Relaxed surfaces of Sc6B8NF (P3m1)

Miller indices refer to the conventional cell with roughly a = 3.1 Å, c = 20.0 Å. A slab's termination, or an adsorbate's site, needn't be the most stable one. Unless it was free, the lattice is the bulk crystal's, which may come from another functional.

A (0001) slab (8 B, 1 F, 1 N and 6 Sc atoms), relaxed in PBEsol with the first 8 atoms held:
16
Lattice="3.1307 0 0 -1.5654 2.7113 0 0 0 32.7136" pbc="T T F"
B 1.565 0.904 12.646
B 0 1.808 12.644
Sc 0 0 14.384
B 1.565 0.904 16.106
B 0 1.808 16.131
Sc 0 0 17.913
N 1.565 0.904 19.189
Sc 0 1.808 20.423
Sc 0 0 7.453
B 1.565 0.904 9.144
B 0 1.808 9.144
Sc 0 0 10.903
B 0 0 22.201
B 1.565 0.904 22.291
Sc 0 1.808 23.913
F 0 0 25.111

A (10-13) slab (40 B, 5 F, 5 N and 30 Sc atoms), relaxed in PBEsol with the first 39 atoms held:
80
Lattice="3.1307 0 0 1.5654 21.5339 0 0 0 29.3808" pbc="T T F"
N 3.131 8.147 11.85
B 1.565 1.066 11.889
Sc 1.565 20.631 12.062
Sc 1.565 6.624 12.205
B 3.131 18.672 12.239
B 3.131 4.634 12.369
F 3.131 14.455 12.471
Sc 1.565 12.809 12.775
B 3.131 11.027 13.025
B 1.565 18.332 13.076
B 1.565 4.269 13.196
Sc 3.131 16.423 13.274
Sc 3.131 2.333 13.382
B 1.565 0.38 13.562
B 1.565 10.603 13.828
Sc 3.131 8.608 13.99
B 3.131 0.041 14.4
N 1.565 7.123 14.36
Sc 3.131 19.606 14.572
Sc 3.131 5.6 14.715
B 1.565 17.648 14.749
B 1.565 3.61 14.879
F 1.565 13.431 14.981
Sc 3.131 11.785 15.286
B 1.565 10.003 15.535
B 3.131 17.307 15.587
B 3.131 3.245 15.706
Sc 1.565 15.399 15.784
Sc 1.565 1.309 15.893
B 1.565 20.89 16.072
B 3.131 9.579 16.338
Sc 1.565 7.584 16.5
N 3.131 6.099 16.871
B 3.131 20.551 16.91
Sc 1.565 18.582 17.083
Sc 1.565 4.576 17.226
B 3.131 16.624 17.26
B 3.131 2.585 17.39
F 3.131 12.407 17.492
F 3.131 16.516 7.435
Sc 1.565 14.828 7.751
B 3.131 13.171 8.164
Sc 3.131 18.474 8.31
B 1.565 12.714 8.841
Sc 3.131 10.697 8.997
N 1.565 9.231 9.317
Sc 1.565 0.113 9.636
Sc 3.131 7.691 9.687
B 1.565 19.701 9.764
F 1.565 15.496 9.876
B 1.565 5.74 10.064
Sc 3.131 13.874 10.336
B 1.565 12.058 10.524
B 3.131 5.318 10.634
B 3.131 19.375 10.571
Sc 1.565 17.439 10.732
Sc 1.565 3.368 10.844
B 3.131 1.367 11.084
B 3.131 11.61 11.309
Sc 1.565 9.649 11.481
Sc 1.565 10.694 17.773
B 3.131 8.927 18.083
B 1.565 16.289 18.075
B 1.565 2.266 18.185
Sc 3.131 14.358 18.173
Sc 3.131 0.289 18.351
B 3.131 19.902 18.611
B 1.565 8.497 18.653
Sc 3.131 6.556 19.024
N 1.565 5.054 19.383
B 1.565 19.606 19.438
Sc 3.131 17.581 19.603
Sc 3.131 3.585 19.692
B 1.565 15.524 19.77
B 1.565 1.623 19.859
B 3.131 15.323 20.212
B 3.131 1.24 20.49
Sc 3.131 21.044 20.957
B 1.565 18.969 21.198
B 3.131 18.791 21.62

A (11-20) slab (56 B, 7 F, 7 N and 42 Sc atoms), relaxed in PBEsol:
112
Lattice="5.4226 0 0 0 19.9387 0 0 0 24.2922" pbc="T T F"
F 1.033 18.28 6.651
Sc 0.112 0.117 7.28
Sc 1.717 16.41 7.343
Sc 0.001 3.415 7.396
Sc 5.377 6.926 7.405
Sc 5.172 10.432 7.429
Sc 1.991 13.073 7.414
B 1.922 1.629 7.601
B 3.565 1.617 7.589
B 1.885 5.179 7.636
B 3.504 5.188 7.638
B 3.448 8.65 7.639
B 1.836 8.659 7.647
N 3.586 11.752 7.561
B 3.675 14.933 7.582
B 5.31 14.909 7.596
N 0.87 11.774 8.837
F 2.632 17.74 8.891
B 0.908 1.662 9.019
B 4.562 1.674 9.008
Sc 2.718 3.398 9.032
B 0.864 5.166 9.018
B 4.523 5.168 9.019
B 0.819 8.652 9.014
B 4.476 8.687 9.031
Sc 2.628 10.524 8.988
Sc 4.53 13.017 8.964
B 2.683 14.794 9.016
B 0.902 14.907 9.019
Sc 2.758 19.873 9.02
Sc 2.671 6.919 9.079
Sc 4.48 16.538 9.086
Sc 0.011 19.892 10.525
B 1.824 1.641 10.591
B 3.631 1.641 10.59
Sc 0 3.404 10.578
B 1.794 5.165 10.601
B 3.592 5.169 10.602
Sc 5.387 6.924 10.584
B 1.765 8.693 10.599
B 3.559 8.661 10.601
Sc 5.373 10.482 10.575
N 3.583 11.766 10.574
Sc 1.788 13.012 10.57
B 5.41 14.779 10.586
B 3.603 14.883 10.584
Sc 1.801 16.432 10.577
F 0.037 17.795 10.738
B 0.912 1.641 12.146
B 4.542 1.64 12.146
Sc 2.713 3.39 12.146
B 0.877 5.161 12.146
B 4.509 5.16 12.146
Sc 2.674 6.924 12.146
B 0.851 8.676 12.146
B 4.478 8.71 12.146
Sc 2.668 10.494 12.146
N 0.872 11.761 12.146
Sc 4.497 13.001 12.146
B 0.895 14.847 12.146
B 2.689 14.767 12.146
Sc 4.497 16.409 12.146
F 2.677 17.809 12.146
Sc 2.731 19.901 12.146
F 0.037 17.795 13.555
B 1.824 1.641 13.701
B 3.631 1.641 13.702
Sc 0 3.404 13.714
B 1.794 5.165 13.691
B 3.592 5.169 13.691
Sc 5.387 6.924 13.708
B 1.765 8.693 13.693
B 3.559 8.661 13.691
Sc 5.373 10.482 13.717
N 3.583 11.766 13.718
Sc 1.788 13.012 13.722
B 5.41 14.779 13.706
B 3.603 14.883 13.708
Sc 1.801 16.432 13.715
Sc 0.011 19.892 13.767
Sc 2.671 6.919 15.213
Sc 4.48 16.538 15.206
B 0.908 1.662 15.273
B 4.562 1.674 15.284
Sc 2.718 3.398 15.26
B 0.864 5.166 15.274
B 4.523 5.168 15.274
B 0.819 8.652 15.279
B 4.476 8.687 15.261
Sc 2.628 10.524 15.304
Sc 4.53 13.017 15.329
B 2.683 14.794 15.276
B 0.902 14.907 15.273
Sc 2.758 19.873 15.273
F 2.632 17.74 15.401
N 0.87 11.774 15.455
B 1.836 8.659 16.646
B 1.922 1.629 16.691
B 3.565 1.617 16.703
B 1.885 5.179 16.656
B 3.504 5.188 16.654
B 3.448 8.65 16.653
N 3.586 11.752 16.731
B 3.675 14.933 16.71
B 5.31 14.909 16.697
Sc 0.001 3.415 16.896
Sc 5.377 6.926 16.887
Sc 5.172 10.432 16.863
Sc 1.991 13.073 16.878
Sc 1.717 16.41 16.949
Sc 0.112 0.117 17.012
F 1.033 18.28 17.642

A (01-13) slab (40 B, 5 F, 5 N and 30 Sc atoms), relaxed in PBEsol with the first 32 atoms held:
80
Lattice="3.1307 0 0 -1.5654 21.5339 0 0 0 28.5211" pbc="T T F"
B 0 17.772 11.917
Sc 1.565 19.636 12.132
B 0 7.552 12.182
N 1.565 14.633 12.221
Sc 1.565 9.502 12.362
Sc 0 2.058 12.471
B 0 11.461 12.539
B 1.565 3.965 12.669
F 0 0.09 13.274
B 1.565 11.779 13.385
Sc 1.565 16.459 13.428
B 0 4.308 13.505
Sc 0 13.793 13.54
B 0 18.537 13.557
Sc 1.565 6.266 13.682
B 0 8.232 13.856
B 1.565 18.796 14.427
Sc 0 20.66 14.643
B 1.565 8.576 14.692
N 0 15.657 14.731
Sc 0 10.526 14.873
Sc 1.565 3.082 14.981
B 1.565 12.485 15.049
B 0 4.989 15.179
F 1.565 1.114 15.784
B 0 12.803 15.896
Sc 0 17.483 15.939
B 1.565 5.332 16.015
Sc 1.565 14.817 16.05
B 1.565 19.561 16.067
Sc 0 7.29 16.193
B 1.565 9.256 16.367
Sc 0 0.218 7.312
B 1.565 1.747 7.913
F 1.565 19.926 8.347
Sc 1.565 14.517 8.453
B 0 2.183 8.585
Sc 1.565 4.21 8.636
B 0 16.341 8.713
B 0 6.048 9.05
B 1.565 16.746 9.363
Sc 0 18.623 9.528
B 1.565 6.47 9.662
N 0 13.684 9.658
Sc 0 8.46 9.802
Sc 1.565 1.032 10.1
B 0 2.949 10.188
B 1.565 10.283 10.21
F 0 20.541 10.719
B 0 10.697 10.84
Sc 1.565 12.737 10.906
B 1.565 3.305 11.006
Sc 0 15.456 10.971
B 1.565 17.566 11.029
Sc 0 5.224 11.22
B 1.565 7.238 11.348
B 0 19.847 16.949
Sc 0 0.23 16.996
B 0 9.564 17.193
Sc 1.565 11.563 17.33
N 1.565 16.734 17.256
B 0 13.499 17.562
Sc 0 4.202 17.681
B 1.565 6.082 17.713
B 0 6.512 18.346
B 1.565 13.779 18.393
Sc 0 15.862 18.494
B 0 20.723 18.524
Sc 1.565 18.611 18.581
Sc 1.565 8.335 18.754
B 0 10.312 18.881
B 1.565 21.21 19.199
F 0 2.954 19.451
B 1.565 10.728 19.496
Sc 1.565 1.338 19.556
N 0 17.638 19.823
Sc 0 12.55 19.916
B 1.565 14.535 20.066
B 0 14.919 20.709
Sc 1.565 16.759 21.003

A (11-23) slab (56 B, 7 F, 7 N and 42 Sc atoms), relaxed in PBEsol with the first 42 atoms held:
112
Lattice="5.4226 0 0 2.7113 20.4842 0 0 0 25.6959" pbc="T T F"
Sc 5.423 1.921 10.949
Sc 7.23 15.259 10.874
Sc 2.711 9.117 11.036
F 5.423 16.631 11.197
N 6.326 10.359 11.328
B 1.808 3.63 11.352
B 3.615 3.632 11.352
Sc 4.519 11.561 11.611
Sc 5.423 18.7 11.685
Sc 5.423 5.323 11.751
B 2.711 13.3 12.021
B 6.326 13.386 12.041
B 3.615 7 12.145
B 3.615 20.348 12.073
B 7.23 20.346 12.072
B 1.808 7.024 12.151
Sc 4.519 14.901 12.398
Sc 2.711 1.562 12.473
Sc 5.423 8.758 12.56
F 2.711 16.272 12.721
B 0.904 3.273 12.876
B 4.519 3.271 12.875
N 3.615 10 12.852
Sc 1.808 11.202 13.135
Sc 2.711 18.341 13.208
Sc 2.711 4.964 13.274
B 5.423 12.941 13.545
B 3.615 13.028 13.565
B 4.519 19.987 13.596
B 6.326 19.989 13.596
B 0.904 6.641 13.669
B 4.519 6.665 13.675
Sc 7.23 14.542 13.922
Sc 5.423 1.204 13.997
Sc 2.711 8.399 14.083
F 5.423 15.913 14.245
B 1.808 2.912 14.399
B 3.615 2.914 14.4
N 6.326 9.641 14.376
Sc 4.519 10.843 14.659
Sc 5.423 17.982 14.732
Sc 5.423 4.606 14.798
F 6.366 17.948 7.632
B 3.711 14.415 7.72
B 5.267 14.516 7.707
Sc 7.131 15.935 7.767
Sc 5.429 2.645 7.951
Sc 2.531 9.737 8.049
B 1.902 4.251 8.448
B 3.523 4.255 8.449
N 6.329 10.928 8.362
Sc 4.681 12.312 8.526
Sc 5.525 19.701 8.478
Sc 5.416 6.097 8.635
B 2.677 14.07 8.996
B 6.329 14.167 9.023
B 0.871 0.624 9.109
B 4.589 0.634 9.123
B 3.542 7.744 9.209
B 1.856 7.788 9.227
Sc 2.716 2.225 9.425
Sc 5.392 9.449 9.504
Sc 4.467 15.757 9.465
N 3.596 10.728 9.642
F 2.626 17.01 9.566
B 0.883 3.989 9.818
B 4.54 3.984 9.818
Sc 1.817 11.931 10.02
Sc 2.733 19.083 10.121
Sc 2.704 5.699 10.214
B 5.414 13.645 10.492
B 3.617 13.751 10.516
B 1.814 0.221 10.551
B 3.625 0.21 10.557
B 6.315 7.328 10.62
B 4.519 7.359 10.622
B 2.715 12.589 15.067
B 6.325 12.694 15.08
B 3.615 19.629 15.118
B 7.241 19.632 15.114
B 1.804 6.328 15.188
B 3.6 6.287 15.187
Sc 2.713 0.799 15.513
Sc 4.51 14.187 15.464
Sc 5.399 8.059 15.669
B 0.881 2.553 15.931
B 4.54 2.553 15.933
F 2.711 15.399 15.961
N 3.627 9.288 16.057
Sc 2.726 17.521 16.114
Sc 1.821 10.533 16.186
Sc 2.705 4.232 16.256
B 5.355 12.205 16.493
B 3.649 12.268 16.521
B 4.547 19.182 16.605
B 6.326 19.183 16.593
B 0.862 5.886 16.704
B 4.521 5.917 16.705
Sc 7.146 13.637 17.057
Sc 5.432 0.487 17.172
Sc 2.52 7.73 17.158
B 1.906 2.221 17.268
B 3.516 2.216 17.265
N 6.296 9.084 17.336
Sc 4.678 10.252 17.655
F 6.04 15.393 17.746
Sc 5.413 3.929 17.87
Sc 5.491 17.463 17.928
B 3.505 18.78 17.888
B 7.373 18.798 17.885
B 1.901 5.605 17.984
B 3.456 5.707 17.96

A (11-22) slab (56 B, 7 F, 7 N and 42 Sc atoms), relaxed in PBEsol with the first 45 atoms held:
112
Lattice="5.4226 0 0 0 20.183 0 0 0 26.3285" pbc="T T F"
B 0.904 7.833 11.142
B 4.519 7.858 11.146
Sc 0 19.222 11.346
Sc 2.711 9.617 11.423
B 1.808 0.71 11.609
B 3.615 0.711 11.609
N 0.904 10.878 11.621
Sc 4.519 12.098 11.812
Sc 0 2.436 11.88
B 2.711 13.863 12.089
B 0.904 13.95 12.103
B 1.808 4.169 12.152
B 3.615 4.172 12.152
Sc 4.519 15.487 12.344
Sc 0 5.888 12.422
F 2.711 16.879 12.563
B 1.808 7.615 12.693
B 3.615 7.59 12.689
Sc 2.711 18.979 12.893
Sc 0 9.375 12.969
B 0.904 0.468 13.155
B 4.519 0.467 13.155
N 3.615 10.635 13.167
Sc 2.711 2.193 13.426
Sc 1.808 11.855 13.359
B 0 13.62 13.636
B 3.615 13.708 13.649
B 0.904 3.929 13.699
B 4.519 3.927 13.698
Sc 1.808 15.244 13.891
Sc 2.711 5.646 13.968
F 0 16.637 14.109
B 0.904 7.347 14.235
B 4.519 7.372 14.239
Sc 0 18.736 14.439
Sc 2.711 9.132 14.516
B 1.808 0.224 14.701
B 3.615 0.225 14.702
N 0.904 10.392 14.713
Sc 4.519 11.612 14.905
Sc 0 1.95 14.972
B 1.808 3.684 15.245
B 3.615 3.686 15.245
B 2.711 13.377 15.182
B 0.904 13.465 15.196
F 0.983 18.147 7.281
Sc 1.715 16.187 7.65
B 3.72 14.687 7.741
B 5.271 14.779 7.721
Sc 0.103 19.863 8.134
Sc 2.533 10.024 8.395
B 3.56 1.117 8.645
N 0.91 11.238 8.621
B 1.915 1.125 8.66
Sc 0.007 2.931 8.727
Sc 4.686 12.633 8.681
B 2.683 14.42 9.026
B 0.915 14.522 9.047
B 1.908 4.642 9.226
B 3.521 4.652 9.226
Sc 5.42 6.454 9.253
Sc 4.492 16.162 9.391
F 2.624 17.357 9.353
B 3.546 8.122 9.705
B 1.858 8.171 9.716
Sc 2.751 19.427 9.815
Sc 5.395 9.846 9.868
N 3.598 11.129 9.908
B 0.899 0.954 10.069
B 4.555 0.966 10.06
Sc 1.821 12.358 10.199
Sc 2.723 2.673 10.334
B 5.419 14.103 10.546
B 0.883 4.421 10.586
B 4.544 4.42 10.586
B 3.62 14.212 10.557
Sc 1.815 15.762 10.804
Sc 2.706 6.172 10.888
F 0.062 17.103 11.206
Sc 4.503 15.016 15.444
Sc 5.417 5.408 15.527
B 1.803 7.149 15.775
B 3.598 7.108 15.777
F 2.698 16.286 15.807
Sc 2.742 18.433 15.952
Sc 5.397 8.912 16.127
B 0.897 20.159 16.238
B 4.552 20.165 16.248
N 3.626 10.169 16.418
Sc 2.719 1.684 16.514
Sc 1.82 11.419 16.455
B 5.355 13.114 16.636
B 3.65 13.178 16.655
B 0.882 3.429 16.804
B 4.539 3.432 16.806
Sc 2.704 5.14 17.001
Sc 1.733 14.591 17.102
B 0.86 6.824 17.324
B 4.52 6.857 17.323
Sc 2.519 8.697 17.634
B 1.912 19.874 17.631
B 3.556 19.863 17.64
N 0.872 10.061 17.709
Sc 0.09 18.362 17.676
Sc 4.677 11.251 17.941
F 0.82 16.376 17.855
Sc 0.005 1.438 18.125
B 1.903 3.215 18.174
B 3.52 3.214 18.172
Sc 5.411 4.945 18.638
B 1.899 6.64 18.619
B 3.454 6.742 18.589

A (11-21) slab (56 B, 7 F, 7 N and 42 Sc atoms), relaxed in PBEsol with the first 42 atoms held:
112
Lattice="5.4226 0 0 2.7113 20 0 0 0 25.6845" pbc="T T F"
B 5.423 14.479 10.907
B 3.615 14.568 10.914
Sc 7.23 16.119 11.036
F 5.423 17.524 11.146
Sc 5.423 19.642 11.313
B 0.904 1.33 11.445
B 4.519 1.329 11.445
Sc 2.711 3.07 11.582
B 0.904 4.823 11.72
B 4.519 4.82 11.719
Sc 2.711 6.555 11.855
B 4.519 8.297 11.992
B 6.326 8.272 11.99
Sc 2.711 10.073 12.132
N 6.326 11.345 12.232
Sc 4.519 12.576 12.328
B 2.711 14.357 12.468
B 6.326 14.446 12.475
Sc 4.519 15.996 12.597
F 2.711 17.401 12.707
Sc 2.711 19.52 12.873
B 1.808 1.206 13.006
B 3.615 1.208 13.006
Sc 5.423 2.948 13.143
B 1.808 4.698 13.28
B 3.615 4.7 13.28
Sc 5.423 6.432 13.416
B 3.615 8.149 13.551
B 1.808 8.175 13.553
Sc 5.423 9.95 13.692
N 3.615 11.222 13.792
Sc 1.808 12.453 13.889
B 5.423 14.234 14.029
B 3.615 14.323 14.036
Sc 7.23 15.874 14.157
F 5.423 17.279 14.268
Sc 5.423 19.397 14.434
B 0.904 1.085 14.566
B 4.519 1.084 14.566
Sc 2.711 2.825 14.703
B 0.904 4.578 14.841
B 4.519 4.575 14.84
F 6.382 18.256 7.37
Sc 5.238 10.354 7.537
N 3.592 11.578 7.634
Sc 2.004 12.978 7.618
Sc 7.154 16.323 7.802
B 3.685 14.833 7.912
B 5.325 14.811 7.925
Sc 2.812 0.061 8.05
Sc 2.717 3.317 8.401
B 0.847 1.504 8.457
B 4.625 1.516 8.47
Sc 2.704 6.872 8.66
B 0.807 5.078 8.766
B 4.618 5.07 8.765
N 6.317 11.617 8.936
B 4.558 8.633 9.002
B 6.245 8.594 8.995
Sc 2.67 10.298 9.007
Sc 4.537 12.834 9.145
B 2.695 14.598 9.34
B 6.335 14.716 9.356
Sc 4.483 16.316 9.53
F 2.654 17.577 9.456
Sc 2.743 19.719 9.764
B 1.841 1.46 9.883
B 3.611 1.45 9.892
Sc 5.432 3.187 10.022
B 1.831 4.947 10.139
B 3.592 4.949 10.138
Sc 5.412 6.721 10.307
B 1.803 8.409 10.438
B 3.595 8.374 10.439
Sc 5.399 10.23 10.61
N 3.595 11.47 10.663
Sc 1.809 12.719 10.751
Sc 2.705 6.314 14.986
B 6.305 8.025 15.107
B 4.513 8.061 15.099
Sc 2.674 9.854 15.301
N 6.334 11.136 15.498
Sc 4.545 12.36 15.485
B 2.693 14.132 15.589
B 6.336 14.242 15.595
Sc 4.482 15.858 15.662
F 2.641 17.08 15.922
Sc 2.743 19.231 15.974
B 1.842 0.968 16.131
B 3.608 0.958 16.12
Sc 5.431 2.687 16.255
B 1.828 4.444 16.416
B 3.594 4.441 16.415
Sc 5.415 6.155 16.475
B 1.806 7.889 16.669
B 3.571 7.856 16.67
Sc 5.232 9.743 16.843
N 3.572 11.012 16.778
B 5.32 14.13 17.015
B 3.685 14.153 17.03
Sc 2.008 12.284 17.061
Sc 7.154 15.599 17.374
B 0.846 0.785 17.54
B 4.624 0.8 17.53
Sc 5.524 19.29 17.718
B 0.81 4.332 17.796
B 4.614 4.331 17.798
Sc 2.715 2.568 17.89
B 6.167 7.861 17.941
B 4.611 7.77 17.972
Sc 2.699 6.092 18.131
F 6.414 17.43 18.131

A (11-24) slab (56 B, 7 F, 7 N and 42 Sc atoms), relaxed in PBEsol with the first 47 atoms held:
112
Lattice="5.4226 0 0 0 20.8987 0 0 0 25.9196" pbc="T T F"
Sc 1.808 14.722 10.93
N 0.904 9.802 11.025
B 0.904 20.178 11.002
B 4.519 20.177 11.002
Sc 0 4.749 11.079
Sc 4.519 10.98 11.395
F 0 16.067 11.352
Sc 2.711 0.945 11.525
B 1.808 6.416 11.603
B 3.615 6.392 11.595
B 2.711 12.684 11.93
B 0.904 12.769 11.957
Sc 0 18.094 11.989
B 0.904 2.622 12.052
B 4.519 2.62 12.051
Sc 0 8.116 12.136
Sc 4.519 14.253 12.423
N 3.615 9.333 12.519
B 1.808 19.708 12.495
B 3.615 19.709 12.496
Sc 2.711 4.28 12.573
F 2.711 15.598 12.845
Sc 1.808 10.511 12.889
Sc 0 0.476 13.019
B 0.904 5.923 13.089
B 4.519 5.947 13.096
B 0 12.215 13.424
B 1.808 2.151 13.545
B 3.615 2.153 13.545
B 3.615 12.3 13.451
Sc 2.711 17.625 13.482
Sc 2.711 7.647 13.63
Sc 1.808 13.784 13.917
N 0.904 8.864 14.012
B 0.904 19.24 13.989
B 4.519 19.239 13.989
Sc 0 3.811 14.066
F 0 15.129 14.339
Sc 4.519 10.042 14.382
Sc 2.711 0.007 14.512
B 1.808 5.478 14.59
B 3.615 5.454 14.582
B 2.711 11.746 14.917
B 0.904 11.831 14.944
B 0.904 1.684 15.039
B 4.519 1.682 15.038
Sc 0 17.156 14.976
Sc 2.529 9.414 7.719
B 3.709 14.106 7.721
B 5.265 14.209 7.716
Sc 1.706 15.627 7.887
F 0.937 17.649 7.914
Sc 5.413 5.742 8.133
N 0.903 10.57 8.11
Sc 4.68 11.952 8.374
Sc 2.717 1.962 8.575
B 3.535 7.306 8.718
B 1.852 7.355 8.735
Sc 0.095 19.358 8.864
B 2.676 13.67 8.969
B 0.905 13.766 9.004
B 0.839 3.586 9.149
Sc 5.385 9.019 9.145
B 4.576 3.578 9.153
N 3.588 10.282 9.365
Sc 2.699 5.189 9.571
Sc 4.467 15.32 9.56
B 1.874 20.721 9.594
B 3.576 20.709 9.579
Sc 1.815 11.463 9.835
F 2.63 16.569 9.754
Sc 0.001 1.425 10.011
B 0.891 6.822 10.107
B 4.511 6.855 10.114
B 5.413 13.137 10.43
Sc 2.727 18.608 10.444
B 3.617 13.241 10.462
B 1.811 3.072 10.552
B 3.61 3.072 10.554
Sc 2.688 8.584 10.669
Sc 5.404 7.192 15.189
Sc 4.509 13.311 15.424
Sc 2.707 3.286 15.523
B 1.821 18.771 15.474
B 3.614 18.768 15.479
N 3.631 8.392 15.662
Sc 1.822 9.621 15.885
F 2.719 14.487 16.017
Sc 0.003 20.353 15.966
B 0.87 4.951 16.054
B 4.528 4.984 16.055
B 3.649 11.325 16.347
B 5.355 11.262 16.317
Sc 2.726 16.593 16.334
B 1.827 1.158 16.517
B 3.598 1.158 16.514
Sc 2.525 6.763 16.641
N 0.875 8.093 16.925
B 0.907 18.212 16.914
B 4.546 18.21 16.926
Sc 1.726 12.656 16.983
Sc 5.411 2.965 17.132
B 1.92 4.591 17.303
B 3.459 4.691 17.291
Sc 4.679 9.231 17.331
Sc 2.72 19.987 17.599
B 0.772 0.8 17.733
B 4.651 0.798 17.733
F 0.658 14.372 17.825
Sc 0.075 16.419 18.141
B 3.507 17.744 18.185
B 1.953 17.765 18.181

A (11-24) slab (56 B, 7 F, 7 N and 42 Sc atoms), relaxed in PBEsol with the first 43 atoms held:
112
Lattice="5.4226 0 0 0 20.8987 0 0 0 25.224" pbc="T T F"
B 0 14.091 10.842
B 3.615 14.176 10.869
Sc 2.711 19.501 10.9
B 1.808 4.027 10.963
B 3.615 4.029 10.964
Sc 2.711 9.523 11.048
Sc 1.808 15.66 11.335
B 0.904 0.218 11.407
B 4.519 0.217 11.407
N 0.904 10.74 11.43
Sc 0 5.687 11.484
Sc 4.519 11.918 11.8
F 0 17.005 11.757
Sc 2.711 1.883 11.93
B 3.615 7.33 12
B 1.808 7.354 12.008
B 2.711 13.622 12.335
B 0.904 13.707 12.362
Sc 0 19.032 12.394
B 0.904 3.56 12.457
B 4.519 3.558 12.456
Sc 0 9.054 12.541
Sc 4.519 15.191 12.828
N 3.615 10.271 12.924
B 1.808 20.646 12.9
B 3.615 20.647 12.901
Sc 2.711 5.218 12.978
Sc 1.808 11.449 13.294
F 2.711 16.536 13.25
Sc 0 1.414 13.424
B 0.904 6.861 13.494
B 4.519 6.885 13.501
B 0 13.153 13.829
B 1.808 3.089 13.95
B 3.615 13.238 13.856
Sc 2.711 18.563 13.887
B 3.615 3.091 13.95
Sc 2.711 8.585 14.035
Sc 1.808 14.722 14.322
N 0.904 9.802 14.417
B 0.904 20.178 14.394
B 4.519 20.177 14.394
Sc 0 4.749 14.471
Sc 5.422 3.272 7.513
Sc 2.722 0.008 7.807
B 0.74 8.676 7.801
B 4.613 8.672 7.798
Sc 2.495 10.412 8.043
B 1.904 4.823 8.125
B 3.513 4.826 8.128
B 3.748 15.003 8.128
B 5.301 15.077 8.094
Sc 1.725 16.496 8.267
Sc 5.415 6.535 8.406
B 0.851 1.219 8.545
B 4.577 1.219 8.546
N 0.945 11.629 8.564
Sc 4.691 12.892 8.79
Sc 2.711 2.776 8.978
B 1.791 8.321 9.045
B 3.567 8.287 9.004
F 0.31 17.953 8.976
B 2.698 14.61 9.375
B 0.922 14.683 9.407
Sc 0.008 19.979 9.37
B 0.883 4.472 9.475
B 4.535 4.469 9.475
Sc 5.386 10.064 9.577
N 3.589 11.226 9.802
B 1.806 0.682 9.935
B 3.622 0.683 9.937
Sc 4.515 16.286 9.886
Sc 2.705 6.167 9.972
Sc 1.835 12.416 10.266
F 2.639 17.454 10.392
Sc 0.002 2.372 10.486
B 0.884 7.784 10.507
B 4.517 7.809 10.512
Sc 4.534 10.96 14.755
F 0.009 15.984 14.781
Sc 2.709 0.921 14.929
B 3.599 6.414 14.992
B 1.8 6.459 14.989
Sc 0.002 18.041 15.237
B 2.728 12.7 15.324
B 0.908 12.76 15.323
B 0.88 2.632 15.445
B 4.536 2.63 15.443
Sc 5.396 8.088 15.576
B 1.824 19.634 15.844
B 3.599 19.629 15.841
Sc 4.555 14.241 15.934
Sc 2.698 4.367 15.979
N 3.621 9.257 16.071
Sc 1.836 10.5 16.292
B 0.816 5.892 16.375
B 4.557 5.899 16.373
Sc 5.419 0.483 16.528
F 2.91 15.669 16.563
B 5.37 12.118 16.684
B 3.666 12.197 16.727
B 1.905 2.265 16.783
B 3.509 2.266 16.78
Sc 2.508 7.578 17.033
Sc 2.715 17.83 17.035
B 0.776 19.163 17.103
B 4.642 19.152 17.109
Sc 5.415 3.851 17.4
N 0.921 8.954 17.351
Sc 1.702 13.495 17.365
F 0.365 15.026 17.52
Sc 4.688 10.116 17.705
